Relaxed structures: amorphous SiO2/HfO2 with an oxide layer of 50% Al and 50% Be

Each slab has the added oxide between SiO2 below and HfO2 above. Learned potentials melted, quenched and relaxed it. DFT then relaxed only its middle, for up to 12 steps.

A slab (Al4Be4Hf24O106Si24), relaxed in r2SCAN:
162
Lattice="10.5 0 0 0 10.5 0 0 0 28" pbc="T T F"
O 10.183 8.895 5.108
O 0.717 1.18 5.331
O 9.416 6.224 5.379
O 10.373 3.712 5.457
O 7.665 4.291 5.728
O 4.187 0.811 5.826
Si 0.645 10.102 5.803
O 5.076 3.48 5.871
Si 9.2 7.764 5.874
O 7.568 8.087 5.927
O 2.51 2.918 6.008
Si 9.216 4.729 6.032
O 2.205 9.547 5.959
Si 0.905 2.618 6.133
O 4.89 8.663 6.281
Si 3.995 2.358 6.4
O 5.842 6.102 6.438
Si 6.223 4.49 6.476
Si 3.746 9.859 6.499
Si 6.169 7.696 6.736
O 10.27 10.38 7.136
O 9.73 7.758 7.408
O 9.373 4.705 7.663
O 0.59 2.769 7.753
O 4.166 2.169 8.02
O 6.368 3.982 8.004
Si 9.988 9.17 8.15
O 3.679 10.112 8.119
O 6.127 0.39 8.301
O 6.428 7.874 8.36
Si 10.389 3.931 8.675
Si 4.596 0.791 8.782
O 0.977 9.071 8.77
O 8.571 9.499 8.827
O 2.617 7.045 9.131
Si 7.508 0.191 9.192
O 1.091 4.893 9.153
O 8.407 1.525 9.256
Si 6.031 4.236 9.573
Si 6.996 7.2 9.77
Si 1.869 8.301 9.831
O 6.292 5.774 9.858
Si 1.809 5.966 10.046
O 9.675 3.537 10.057
O 4.517 3.903 10.077
O 8.576 7.092 10.119
O 4.31 0.836 10.337
Si 8.437 2.579 10.497
O 7.026 3.347 10.474
O 0.778 7.2 10.689
O 2.899 9.082 10.748
O 7.035 10.479 10.711
O 6.29 8.027 10.977
O 2.719 5.474 11.234
Be 9.578 7.112 11.226
Si 3.745 10.302 11.442
Si 3.764 4.239 11.484
Si 6.532 9.389 11.775
O 8.684 1.977 11.967
O 2.846 3.13 12.133
O 5.064 9.854 12.301
O 2.687 0.49 12.375
O 4.925 4.769 12.482
O 9.164 7.199 12.809
O 10.411 9.549 12.856
O 7.635 9.319 12.952
Si 9.113 8.778 13.375
Si 8.375 2.409 13.531
O 6.891 3.049 13.62
Si 5.282 5.74 13.716
O 6.717 6.367 13.669
Al 2.451 2.68 13.763
Hf 1.56 10.266 13.849
O 9.489 3.562 13.85
Be 8.177 6.365 13.94
O 4.035 6.764 13.939
O 1.234 1.557 14.329
Be 4.428 0.612 14.431
O 4.023 2.137 14.367
O 3.583 9.824 14.548
O 8.431 1.173 14.581
Al 5.615 2.834 14.731
O 1.98 4.106 14.727
O 0.971 6.405 14.844
O 9.084 8.711 15.018
O 5.018 4.732 15.082
Hf 10.483 4.684 15.095
O 5.772 0.794 15.175
Hf 2.798 5.938 15.241
O 8.769 5.888 15.304
Be 7.295 0.657 15.432
O 1.197 9.178 15.495
Al 4.086 8.995 16.008
Si 10.287 8.854 16.108
O 6.128 2.952 16.453
O 3.259 7.503 16.577
O 5.721 8.743 16.697
O 7.294 0.524 17.027
O 3.685 10.477 17.031
O 10.248 4.707 17.091
Hf 5.274 4.589 17.223
O 3.229 4.995 17.174
O 10.285 7.616 17.18
O 9.945 10.062 17.192
Hf 5.397 1.14 17.387
O 6.635 6.121 17.413
Hf 8.778 6.229 17.362
Al 8.797 0.797 17.819
O 9.008 2.459 18.073
O 4.564 2.877 18.259
Hf 6.266 7.898 18.345
Hf 2.978 6.778 18.526
O 8.264 7.985 18.519
O 1.401 2.808 18.629
O 1.675 8.277 18.835
Hf 3.056 9.887 18.848
Hf 10.139 3.72 18.892
O 4.356 8.242 18.956
Hf 10.163 8.993 19.023
Hf 2.975 3.696 19.107
O 8.746 5.285 19.141
O 4.878 0.371 19.218
O 4.612 5.489 19.152
O 1.275 0.138 19.308
O 1.62 5.392 19.274
O 8.732 10.474 19.331
O 3.163 1.847 20.864
O 6.662 1.844 20.864
O 10.169 1.849 20.865
O 3.161 7.096 20.862
O 6.666 7.093 20.86
O 10.173 7.099 20.863
O 3.159 4.569 21.06
O 6.662 4.567 21.057
O 10.163 4.57 21.057
O 3.164 9.82 21.063
O 6.663 9.817 21.058
O 10.165 9.819 21.062
Hf 1.414 0.435 21.35
Hf 4.912 0.433 21.349
Hf 8.412 0.431 21.349
Hf 1.412 5.686 21.346
Hf 4.91 5.681 21.342
Hf 8.411 5.682 21.345
Hf 3.159 3.096 22.449
Hf 6.66 3.095 22.449
Hf 10.162 3.098 22.449
Hf 3.163 8.345 22.449
Hf 6.663 8.343 22.447
Hf 10.166 8.347 22.451
O 1.413 1.805 22.822
O 4.911 1.8 22.822
O 8.409 1.8 22.82
O 4.914 7.048 22.816
O 8.414 7.05 22.816
O 1.413 7.053 22.823
O 1.409 4.247 22.875
O 4.911 4.241 22.87
O 8.411 4.242 22.871
O 1.415 9.495 22.879
O 4.915 9.49 22.874
O 8.411 9.492 22.875

A slab (Al4Be4Hf24O106Si24), relaxed in r2SCAN:
162
Lattice="10.5 0 0 0 10.5 0 0 0 28" pbc="T T F"
O 1.71 0.561 5.199
O 2.025 3.406 5.326
O 8.828 3.955 5.637
O 2.77 6.049 5.589
O 9.518 6.581 5.579
O 4.935 7.755 5.702
O 2.35 8.626 5.707
O 10.242 9.147 5.673
Si 1.447 2 5.92
O 10.325 1.927 6.043
Si 1.227 9.735 6.042
O 7.623 1.511 6.147
Si 3.375 7.465 6.157
Si 2.111 4.739 6.303
O 7.717 8.217 6.253
Si 8.882 2.516 6.414
Si 9.522 5.212 6.421
Si 9.323 7.994 6.361
Si 6.15 8.318 6.673
O 0.576 4.932 6.801
O 5.924 9.937 6.766
Si 6.875 0.625 7.313
O 2.175 1.933 7.377
O 3.033 4.495 7.598
O 1.116 10.161 7.632
O 8.635 5.38 7.789
O 3.365 7.484 7.782
O 9.944 7.774 7.867
O 8.842 2.826 8.012
O 5.944 7.46 8.053
O 8.086 10.448 8.159
O 5.98 1.523 8.306
Si 1.67 0.915 8.529
Si 8.258 4.146 8.764
Si 4.543 7.228 8.872
O 6.67 3.954 8.987
Si 3.388 4.447 9.18
Si 0.053 8.207 9.286
Si 5.796 2.681 9.421
O 2.815 0.164 9.452
O 0.751 1.777 9.513
O 4.26 3.101 9.497
O 4.32 5.753 9.502
O 1.634 8.298 9.453
O 9.865 9.571 9.816
Si 8.444 10.324 9.771
O 4.238 8.405 9.951
O 2.115 4.257 10.156
Si 2.803 9.186 10.171
O 8.784 3.838 10.296
O 10.134 6.985 10.282
O 7.267 9.417 10.478
O 8.693 1.19 10.674
Al 1.443 2.775 10.716
O 6.48 2.36 10.873
Si 8.064 2.615 11.142
O 2.46 9.206 11.726
Si 9.819 7.09 11.837
O 2.068 1.842 12.035
Si 7.316 8.886 12.031
O 8.832 8.307 12.148
O 9.236 5.644 12.258
O 8.286 3.214 12.725
O 0.376 3.477 12.657
O 6.399 7.755 12.747
Be 1.967 8.275 12.741
O 0.597 7.415 12.846
O 7.102 10.24 12.894
O 5.113 3.662 12.997
Si 9.542 4.327 13.127
Be 3.754 4.233 13.19
O 3.235 5.655 13.188
Si 1.444 2.378 13.402
O 2.685 3.209 14.131
O 2.71 8.129 14.148
Hf 6.405 3.312 14.366
Si 7.131 0.012 14.486
O 0.764 1.423 14.48
Si 3.162 6.556 14.489
O 9.854 4.95 14.604
Hf 6.593 7.18 14.681
O 6.102 1.254 14.782
O 7.104 5.209 14.822
O 8.565 7.548 14.793
O 8.656 0.042 14.918
Hf 10.442 7.325 14.891
O 4.601 6.55 15.269
O 6.28 9.307 15.314
O 1.804 6.136 15.372
Be 2.291 9.019 15.426
O 0.683 9.208 15.413
Al 10.261 0.356 15.474
O 8.186 2.943 15.524
Al 3.426 2.963 15.697
O 4.963 3.801 15.754
Hf 8.636 4.559 16.321
O 3.39 9.187 16.483
O 3.749 1.472 16.577
Hf 5.138 10.46 16.675
O 10.22 6.643 16.818
O 6.656 6.876 16.826
O 2.467 3.65 17.017
O 9.935 0.911 17.109
Hf 5.197 5.415 17.23
O 6.893 0.84 17.321
Hf 1.348 5.349 17.271
O 3.254 6.258 17.491
O 10.24 3.865 17.552
Be 8.48 0.405 17.735
O 7.093 4.29 17.652
O 5.218 9.157 18.223
O 8.562 9.274 18.154
Hf 3.366 8.09 18.323
Al 10.26 2.201 18.37
O 1.51 8.816 18.418
Hf 3.282 2.399 18.482
Hf 6.598 2.516 18.491
O 4.793 3.787 18.477
Hf 6.936 7.947 18.491
Hf 10.216 7.961 18.496
O 4.923 1.28 18.933
O 1.421 1.709 18.904
O 8.544 1.666 18.936
O 5.207 6.657 18.945
O 1.164 6.315 18.968
O 8.517 6.758 18.985
O 3.228 2.588 20.58
O 6.729 2.596 20.586
O 10.222 2.592 20.574
O 3.237 7.837 20.576
O 6.744 7.844 20.579
O 10.227 7.838 20.571
O 3.235 0.061 20.768
O 6.733 0.065 20.775
O 10.23 0.065 20.765
O 3.233 5.31 20.776
O 6.732 5.316 20.782
O 10.232 5.31 20.772
Hf 1.481 1.177 21.053
Hf 4.984 1.18 21.066
Hf 8.481 1.184 21.06
Hf 1.482 6.423 21.058
Hf 4.984 6.428 21.065
Hf 8.486 6.431 21.061
Hf 3.229 3.839 22.168
Hf 6.73 3.846 22.172
Hf 10.229 3.84 22.164
Hf 3.235 9.091 22.158
Hf 6.739 9.093 22.164
Hf 10.233 9.092 22.154
O 1.474 2.543 22.529
O 4.976 2.546 22.542
O 8.482 2.55 22.538
O 1.483 7.795 22.524
O 4.989 7.796 22.534
O 8.493 7.8 22.537
O 1.48 4.986 22.592
O 4.978 4.989 22.596
O 8.483 4.994 22.593
O 1.484 10.237 22.579
O 4.984 10.237 22.588
O 8.486 10.243 22.586

A slab (Al4Be4Hf24O106Si24), relaxed in r2SCAN:
162
Lattice="10.5 0 0 0 10.5 0 0 0 28" pbc="T T F"
O 8.546 9.016 5.057
O 9.991 1.163 5.254
O 8.214 6.169 5.287
O 1.482 3.083 5.682
O 9.409 3.753 5.7
Si 7.879 7.685 5.821
Si 9.007 10.452 5.809
O 6.736 4.058 5.883
O 7.59 0.715 6.025
Si 10.462 2.546 6.043
O 2.165 5.665 5.966
O 6.249 7.796 5.976
Si 8.198 4.75 6.13
O 4.088 3.887 6.303
O 3.49 7.952 6.269
Si 2.477 4.132 6.45
O 5.176 10.099 6.492
Si 4.969 8.501 6.714
Si 5.566 3.624 6.931
Si 2.273 7.023 6.864
O 0.841 7.789 6.913
Si 6.334 0.602 7.044
O 9.816 9.944 7.134
O 5.664 2.043 7.244
O 8.616 7.689 7.258
O 10.492 2.224 7.626
Si 10.016 8.405 7.635
O 8.33 4.993 7.746
O 2.137 4.033 8.035
O 5.89 4.426 8.33
O 4.992 8.235 8.303
O 6.987 0.029 8.409
O 2.608 6.528 8.389
Si 7.31 4.896 9.011
Si 0.088 1.677 9.129
Si 2.625 5.151 9.198
O 1.212 0.524 9.317
O 10.108 8.107 9.264
O 9.198 0.992 9.442
O 2.928 9.242 9.632
Si 4.419 8.685 9.693
Si 7.839 0.234 9.763
O 7.824 3.617 9.87
O 4.025 5.168 9.943
O 6.751 6.087 9.925
O 3.608 1.315 10.114
Be 5.239 6.011 10.246
Si 2.45 0.174 10.258
O 0.42 2.745 10.285
O 1.43 5.124 10.308
O 8.178 9.311 10.423
O 5.277 9.772 10.581
O 7.079 1.174 10.809
Si 9.434 8.339 10.75
O 4.716 7.528 10.905
Si 7.077 2.773 11.031
O 5.471 3.116 11.002
Si 1.27 3.778 11.176
Si 4.081 2.359 11.275
O 2.773 3.264 11.534
O 0.064 8.907 11.732
O 8.736 7.163 11.759
O 2.244 0 11.888
Si 5.341 8.796 11.875
O 7.876 3.084 12.361
O 0.517 4.017 12.573
O 6.758 8.662 12.556
O 4.32 1.49 12.68
O 6.358 6.124 12.774
Si 7.541 7.275 12.842
Be 3.43 0.21 12.931
O 4.334 9.255 13.035
Hf 1.008 9.453 13.372
O 5.337 3.705 13.677
Be 4.867 2.301 13.897
Al 8.376 3.168 13.96
Si 6.071 5.06 13.986
Si 0.907 3.692 14.123
O 10.181 0.062 14.18
O 1.985 2.498 14.278
O 7.674 4.765 14.404
O 7.823 7.495 14.476
O 1.286 7.913 14.494
O 2.88 10.389 14.456
Be 4.197 9.465 14.582
O 9.974 3.095 14.72
O 1.52 5.005 14.799
O 7.683 1.881 14.92
O 4.76 1.705 15.325
O 5.323 5.739 15.262
Al 1.211 6.539 15.569
Al 7.047 8.658 15.709
O 5.275 9.177 15.676
Hf 9.416 0.897 15.804
Hf 2.718 1.564 15.842
Hf 8.283 5.921 16.027
O 8.166 9.879 16.229
O 10.105 6.34 16.256
O 0.866 1.055 16.614
Hf 6.446 2.129 16.559
Hf 4.126 4.973 16.703
O 2.534 6.575 16.826
O 7.768 4.284 16.949
O 2.635 3.454 16.976
O 7.13 7.347 16.966
O 5.301 3.536 17.239
O 3.171 0.113 17.309
O 8.404 1.827 17.384
Al 4.744 9.837 17.363
O 6.065 0.452 17.627
O 4.64 5.949 18.345
O 10.161 3.84 18.412
O 4.638 8.428 18.395
O 9.885 10.319 18.401
Hf 1.314 0.111 18.457
Hf 7.981 0.187 18.744
Hf 1.529 3.704 18.658
Hf 2.959 7.202 18.744
Hf 8.259 3.673 18.795
Hf 6.309 7.152 18.808
O 1.854 8.814 19.192
O 1.705 1.848 19.322
O 7.258 5.441 19.313
O 1.967 5.509 19.319
O 7.164 8.908 19.306
O 7.272 2.002 19.421
O 3.254 0.171 20.967
O 8.506 0.173 20.976
O 3.253 3.675 20.969
O 8.503 3.676 20.976
O 3.255 7.173 20.967
O 8.506 7.172 20.974
O 0.726 0.178 21.167
O 5.978 0.18 21.166
O 0.725 3.678 21.164
O 5.978 3.679 21.167
O 0.727 7.177 21.166
O 5.979 7.179 21.169
Hf 1.84 1.929 21.451
Hf 7.092 1.929 21.459
Hf 1.841 5.428 21.452
Hf 7.093 5.428 21.461
Hf 1.843 8.928 21.452
Hf 7.094 8.929 21.46
Hf 4.505 0.177 22.552
Hf 9.758 0.177 22.559
Hf 4.506 3.677 22.553
Hf 9.758 3.677 22.558
Hf 4.506 7.178 22.554
Hf 9.758 7.177 22.558
O 3.211 1.926 22.922
O 8.462 1.929 22.932
O 3.213 5.429 22.924
O 8.463 5.429 22.934
O 3.212 8.925 22.925
O 8.464 8.925 22.933
O 0.404 1.929 22.98
O 5.652 1.928 22.98
O 0.406 5.427 22.979
O 5.652 5.427 22.981
O 0.404 8.929 22.979
O 5.652 8.93 22.98

A slab (Al4Be4Hf24O106Si24), relaxed in r2SCAN:
162
Lattice="10.5 0 0 0 10.5 0 0 0 28" pbc="T T F"
O 1.194 2.421 5.198
O 9.444 0.815 5.558
O 3.773 2.955 5.623
O 1.853 4.984 5.581
O 1.628 7.661 5.676
O 5.391 8.342 5.832
Si 2.246 3.444 5.916
O 3.962 6.274 5.902
O 7.312 9.922 5.857
O 5.031 0.62 5.972
Si 0.433 1.247 6.02
O 1.341 10.381 5.977
O 9.752 8.802 6.146
Si 2.404 6.354 6.271
O 6.418 5.698 6.403
Si 0.856 8.887 6.414
Si 5.823 9.786 6.446
Si 8.786 10.09 6.41
Si 4.861 2.137 6.53
O 6.269 3.005 6.542
Si 5.295 6.881 6.546
Si 6.443 4.4 7.395
O 0.125 1.775 7.523
O 2.088 3.343 7.515
O 2.34 6.485 7.9
O 1.108 8.76 8.012
O 8.699 10.322 8.025
O 4.353 1.982 8.082
O 5.27 7.155 8.148
O 5.719 9.681 8.074
O 5.158 4.375 8.391
O 7.704 4.504 8.426
Si 0.986 2.712 8.503
Si 1.553 7.498 8.913
Si 5.941 8.342 9.003
Si 4.552 3.112 9.195
O 0.121 3.906 9.151
O 7.513 8.362 9.373
Si 8.294 9.816 9.506
O 0.396 6.605 9.579
O 1.484 1.734 9.708
O 3.205 3.698 9.858
O 2.509 8.155 10.002
Si 7.755 4.449 10.109
O 7.298 0.409 10.181
Si 0.128 5.142 10.204
O 5.069 8.607 10.324
O 5.403 2.407 10.364
O 9.616 9.588 10.392
O 3.375 0.168 10.705
O 7.854 2.917 10.666
O 9.087 5.183 10.694
O 6.439 5.193 10.778
Si 3.591 9.03 10.808
Si 6.769 1.728 10.955
Si 2.077 1.082 11.051
O 1.331 4.831 11.297
Si 2.748 4.046 11.352
O 1.067 0.107 11.804
Si 10.242 9.628 11.892
O 2.435 2.502 12.04
O 4.001 4.793 12.049
Si 5.621 5.103 12.204
O 3.439 8.581 12.317
O 6.47 1.354 12.503
O 10.415 8.203 12.57
O 9.252 0.054 12.806
O 5.659 6.583 12.956
O 6.645 8.937 13.027
O 6.347 4.01 13.09
Al 6.155 0.036 13.644
Be 2.288 2.738 13.697
Si 6.82 7.506 13.748
Be 9.863 7.561 13.894
O 8.239 6.795 13.959
Hf 4.142 8.206 14.044
O 2.042 4.067 14.424
O 4.546 10.195 14.393
Si 9.075 10.402 14.393
Hf 7.104 2.871 14.543
O 7.565 0.435 14.674
O 2.465 1.623 14.667
O 2.803 7.058 14.671
O 9.125 3.511 14.763
O 0.06 6.335 14.764
O 9.521 8.903 14.922
Al 1.747 5.722 15.058
O 5.955 7.774 15.13
O 10.102 0.77 15.302
O 5.54 1.881 15.273
Al 3.901 1.143 15.625
Hf 8.893 5.404 15.567
O 6.901 4.476 15.685
Be 2.018 2.858 15.778
Al 9.707 2.331 16.101
O 7.996 2.187 16.571
O 0.683 3.1 16.617
O 3.235 2.613 16.719
Hf 0.132 9.411 16.658
O 2.042 9.539 16.748
O 1.983 5.608 16.814
O 7.771 6.51 16.92
O 4.955 6.106 17.026
O 4.504 0.166 17.078
O 7.257 9.574 17.084
Hf 6.454 1.016 17.159
Hf 6.182 7.811 17.216
O 9.887 5.165 17.383
Be 0.942 4.465 17.52
Hf 6.013 4.473 17.576
O 9.905 0.248 17.841
O 5.466 2.592 17.948
O 9.749 8.114 17.963
Hf 3.233 6.23 18.306
O 4.504 8.136 18.25
Hf 3.133 9.633 18.413
Hf 3.458 2.792 18.675
Hf 8.844 6.305 18.696
Hf 8.492 9.708 18.75
O 1.858 4.316 18.886
O 4.356 4.626 18.866
O 7.402 4.79 18.914
O 7.227 0.771 18.995
O 2.539 0.973 19.03
O 2.091 7.895 18.972
O 7.359 7.87 19.013
O 0.22 2.71 20.605
O 5.47 2.709 20.607
O 0.219 6.212 20.604
O 5.469 6.212 20.606
O 0.219 9.713 20.604
O 5.469 9.71 20.605
O 2.748 2.703 20.802
O 7.998 2.705 20.802
O 2.748 6.202 20.801
O 7.998 6.203 20.803
O 2.748 9.703 20.801
O 7.998 9.703 20.801
Hf 1.634 0.954 21.09
Hf 6.885 0.953 21.089
Hf 1.635 4.453 21.09
Hf 6.885 4.455 21.091
Hf 1.635 7.954 21.088
Hf 6.885 7.953 21.09
Hf 4.221 2.703 22.191
Hf 9.472 2.704 22.191
Hf 4.22 6.203 22.191
Hf 9.471 6.204 22.189
Hf 4.221 9.702 22.189
Hf 9.471 9.703 22.19
O 0.266 0.958 22.563
O 3.076 0.952 22.616
O 5.516 0.955 22.562
O 8.326 0.953 22.614
O 0.266 4.459 22.56
O 3.075 4.452 22.616
O 5.516 4.457 22.562
O 8.326 4.453 22.618
O 0.267 7.958 22.56
O 3.075 7.952 22.614
O 5.516 7.958 22.563
O 8.326 7.953 22.615

A slab (Al4Be4Hf24O106Si24), relaxed in r2SCAN:
162
Lattice="10.5 0 0 0 10.5 0 0 0 28" pbc="T T F"
O 4.05 3.231 5.22
O 6.595 4.036 5.292
O 1.349 4.02 5.472
O 7.47 6.649 5.483
O 6.12 1.372 5.629
O 5.039 7.69 5.638
O 3.249 5.728 5.702
Si 5.555 2.891 5.804
O 6.96 9.418 5.839
O 9.084 4.483 5.891
Si 2.902 4.169 5.952
Si 7.578 5.099 6.056
Si 6.583 7.89 6.119
O 8.576 0.774 6.311
Si 0.034 3.964 6.457
Si 3.808 7.034 6.466
Si 7.029 0.372 6.565
O 2.605 8.134 6.576
O 0.008 2.388 6.844
O 0.534 10.145 6.808
Si 9.966 0.881 7.121
O 5.448 2.96 7.411
O 2.979 3.756 7.543
Si 1.488 8.949 7.462
O 0.316 5.029 7.648
O 6.995 5.216 7.592
O 6.71 7.757 7.743
O 4.504 6.445 7.84
O 0.514 7.755 8.018
O 6.599 0.377 8.19
Si 6.077 6.374 8.31
Si 4.164 3.02 8.368
O 2.411 9.719 8.548
O 9.461 0.794 8.65
Si 0.559 6.25 8.659
O 3.743 1.508 8.776
Si 2.633 0.551 9.437
O 1.831 5.943 9.512
O 5.063 9.46 9.451
O 1.332 1.476 9.56
O 9.701 5.993 9.579
O 9.741 3.162 9.668
Si 6.362 10.38 9.708
O 4.529 3.773 9.766
Si 10.235 1.627 9.865
O 6.119 6.252 9.876
Si 9.521 4.599 10.409
O 7.411 9.312 10.426
O 3.405 7.733 10.46
Si 4.115 9.082 10.679
O 7.981 4.578 10.927
O 3.167 10.407 10.863
O 6.056 0.915 10.999
Al 2.498 6.433 10.989
Si 6.813 5.625 11.184
O 10.115 1.087 11.388
Si 4.367 4.002 11.365
O 0.06 4.648 11.608
O 3.035 4.865 11.67
Si 6.886 8.51 11.73
O 7.34 6.976 11.911
O 5.215 8.718 11.915
O 5.622 4.859 11.951
O 4.377 2.583 12.175
Si 5.516 1.443 12.49
O 1.752 6.994 12.512
Hf 1.221 4.966 13.105
O 7.151 9.167 13.17
Hf 0.231 1.3 13.269
O 4.692 0.294 13.414
O 6.666 2.081 13.426
O 1.471 2.915 13.356
O 1.989 10.202 13.498
O 9.239 2.534 13.7
Al 2.081 8.393 13.693
Al 5.276 9.072 13.879
Be 3.161 0.603 14.022
Be 8.441 8.94 14.017
O 9.302 10.248 14.083
O 3.796 7.901 14.195
Be 2.682 3.168 14.372
O 10.414 5.601 14.352
Si 7.824 2.609 14.483
O 2.857 4.78 14.499
O 8.835 7.718 14.777
O 0.97 7.98 14.926
O 2.958 1.792 14.991
Al 3.756 6.241 15.15
Si 10.219 7.003 15.141
O 7.476 3.94 15.311
O 6.05 9.069 15.42
Si 9.257 0.414 15.572
O 0.267 1.014 15.57
O 8.024 1.477 15.694
O 5.335 5.832 15.691
O 2.85 6.426 16.706
O 10.354 6.404 16.691
Hf 6.66 4.999 16.839
O 8.859 9.873 16.762
Hf 1.841 1.579 16.869
O 0.249 3.389 16.89
O 2.857 10.388 16.89
O 2.81 3.422 17.035
Hf 6.876 8.819 17.12
O 7.611 6.829 17.171
Hf 1.382 5.001 17.311
O 5.922 2.883 17.608
O 6.006 0.174 17.87
Be 6.726 1.563 17.929
O 5.183 8.263 18.002
O 0.302 1.241 18.353
O 5.234 5.239 18.364
Hf 9.289 6.742 18.416
Hf 3.897 6.805 18.42
Hf 4.059 10.103 18.387
Hf 9.538 3.2 18.494
Hf 4.203 3.424 18.474
O 8.118 4.718 18.603
O 0.114 8.306 18.585
Hf 9.765 10.002 18.613
O 8.083 1.649 18.803
O 0.105 5.045 18.848
O 3.197 1.544 18.854
O 2.744 5.045 18.962
O 2.898 8.504 19.013
O 8.094 8.61 18.953
O 4.02 3.248 20.584
O 9.269 3.25 20.579
O 4.017 6.747 20.578
O 9.267 6.748 20.572
O 4.022 10.252 20.584
O 9.271 10.253 20.577
O 1.49 3.249 20.778
O 6.739 3.247 20.777
O 1.486 6.75 20.767
O 6.737 6.748 20.766
O 6.739 10.248 20.774
O 1.492 10.252 20.777
Hf 2.606 1.501 21.068
Hf 7.855 1.498 21.061
Hf 2.603 5.001 21.062
Hf 7.853 4.999 21.056
Hf 2.603 8.498 21.059
Hf 7.853 8.498 21.054
Hf 0.015 3.249 22.167
Hf 5.267 3.248 22.169
Hf 0.014 6.749 22.159
Hf 5.267 6.746 22.162
Hf 0.017 10.248 22.165
Hf 5.268 10.246 22.169
O 3.969 1.502 22.548
O 9.218 1.501 22.539
O 3.968 5.002 22.539
O 9.216 5.004 22.535
O 3.97 8.497 22.534
O 9.219 8.5 22.529
O 1.16 1.5 22.592
O 6.412 1.496 22.588
O 1.159 5.002 22.586
O 6.412 5 22.584
O 1.161 8.496 22.584
O 6.413 8.494 22.584

A slab (Al4Be4Hf24O106Si24), relaxed in r2SCAN:
162
Lattice="10.5 0 0 0 10.5 0 0 0 28" pbc="T T F"
O 5.556 5.339 5.254
O 2.915 6.08 5.281
O 3.831 10.454 5.294
O 4.749 7.971 5.375
O 6.627 9.704 5.397
O 1.243 9.675 5.528
O 7.293 3.114 5.806
Si 4.431 6.442 5.76
O 9.223 9.119 5.796
Si 5.069 9.499 5.833
O 1.045 4.351 5.915
O 0.517 7.113 5.913
Si 2.395 0.167 6.092
O 1.891 1.73 6.147
O 9.864 2.401 6.218
Si 1.555 5.878 6.17
Si 6.113 4.17 6.253
Si 0.204 8.68 6.305
Si 7.862 9.688 6.474
Si 0.844 2.901 6.651
O 4.822 3.277 6.725
Si 8.362 2.306 6.784
O 8.015 0.734 6.963
O 4.457 6.346 7.374
O 5.171 9.845 7.432
O 6.718 4.893 7.591
O 2.683 10.059 7.578
O 7.599 8.615 7.689
O 1.917 5.953 7.752
O 0.293 8.938 7.912
Si 4.509 2.993 8.305
O 8.348 3.036 8.255
O 0.941 3.118 8.265
Si 3.371 5.82 8.437
Si 4.021 10.445 8.414
O 3.85 1.557 8.504
Si 7.117 3.914 8.835
O 3.652 4.265 8.854
O 5.879 2.964 9.192
Si 7.657 8.581 9.309
Si 0.142 8.927 9.518
Si 0.757 3.453 9.844
O 7.352 7.107 9.781
O 9.09 9.112 9.84
O 0.747 5.047 9.943
O 3.087 6.537 9.857
O 6.672 9.703 9.915
O 4.169 9.96 9.957
O 0.643 7.543 10.132
O 7.703 4.585 10.189
O 0.93 10.074 10.375
O 9.918 2.861 10.545
Si 1.583 6.312 10.511
Be 7.133 6.006 10.72
O 1.92 2.903 10.833
Si 5.448 9.656 10.965
Al 8.446 3.329 11.17
O 5.264 8.205 11.622
O 6.456 5.893 12.025
Si 1.279 9.999 11.964
O 1.711 6.08 12.079
O 5.821 0.171 12.168
O 7.323 2.67 12.195
O 2.022 0.859 12.416
Si 1.939 2.452 12.382
O 2.212 8.774 12.403
Si 5.645 7.084 12.696
O 10.342 9.958 12.828
O 3.183 3.184 13.151
O 0.784 2.995 13.437
O 4.266 6.601 13.376
Hf 6.784 1.353 13.455
Hf 2.429 7.148 13.55
O 6.561 7.76 13.834
Be 4.386 3.196 14.108
Si 10.135 9.552 14.379
O 8.437 1.792 14.468
O 5.227 1.972 14.461
Al 2.271 3.985 14.587
O 1.577 5.6 14.677
O 1.005 8.662 14.723
O 8.777 8.74 14.67
Hf 10.141 2.519 15.137
Si 7.497 7.784 15.13
O 3.972 4.213 15.155
O 3.075 0.137 15.258
O 10.311 0.288 15.433
O 9.762 4.506 15.482
O 3.247 8.031 15.538
Be 0.373 5.59 15.644
Si 2.242 9.332 15.635
O 7.998 6.375 15.668
O 1.687 2.979 15.912
Be 8.451 4.979 16.181
O 6.549 8.436 16.311
Hf 4.582 1.011 16.428
O 6.501 0.512 16.492
Al 4.441 4.353 16.835
O 0.522 6.527 16.857
O 5.316 5.868 16.986
Hf 4.666 7.75 17.032
O 5.207 2.811 17.12
O 1.491 9.524 17.082
O 10.253 2.24 17.168
O 7.697 4.122 17.232
Hf 10.015 0.268 17.548
O 4.449 9.721 17.544
O 8.948 9.017 17.572
O 2.953 4.523 17.772
Al 9.843 7.505 17.806
O 3.083 1.29 17.941
Hf 1.597 2.785 18.001
Hf 6.926 9.81 18.082
O 8.307 0.903 18.349
Hf 6.885 2.55 18.318
O 8.747 6.329 18.313
Hf 6.925 5.898 18.421
O 3.179 7.657 18.395
Hf 1.781 6.097 18.486
Hf 2.661 9.881 18.663
O 6.05 7.831 18.77
O 0.867 0.711 18.945
O 0.711 4.369 18.928
O 5.841 0.852 18.973
O 0.585 7.777 19.013
O 5.953 4.247 19.052
O 1.877 2.574 20.575
O 7.127 2.574 20.573
O 1.878 6.074 20.577
O 7.128 6.076 20.575
O 1.881 9.569 20.579
O 7.129 9.572 20.575
O 4.6 2.582 20.769
O 9.85 2.573 20.767
O 4.599 6.085 20.771
O 9.851 6.077 20.771
O 4.6 9.58 20.77
O 9.852 9.574 20.77
Hf 0.466 0.825 21.058
Hf 5.715 0.83 21.056
Hf 0.465 4.325 21.057
Hf 5.715 4.333 21.057
Hf 0.469 7.826 21.062
Hf 5.718 7.831 21.059
Hf 3.13 2.58 22.159
Hf 8.378 2.574 22.157
Hf 3.13 6.081 22.163
Hf 8.38 6.075 22.16
Hf 3.133 9.578 22.164
Hf 8.381 9.574 22.16
O 1.834 0.83 22.532
O 7.083 0.828 22.531
O 1.834 4.331 22.533
O 7.084 4.329 22.531
O 1.839 7.825 22.538
O 7.088 7.826 22.533
O 4.276 0.832 22.581
O 9.525 0.824 22.582
O 4.276 4.332 22.583
O 9.525 4.323 22.581
O 4.282 7.833 22.59
O 9.53 7.826 22.588
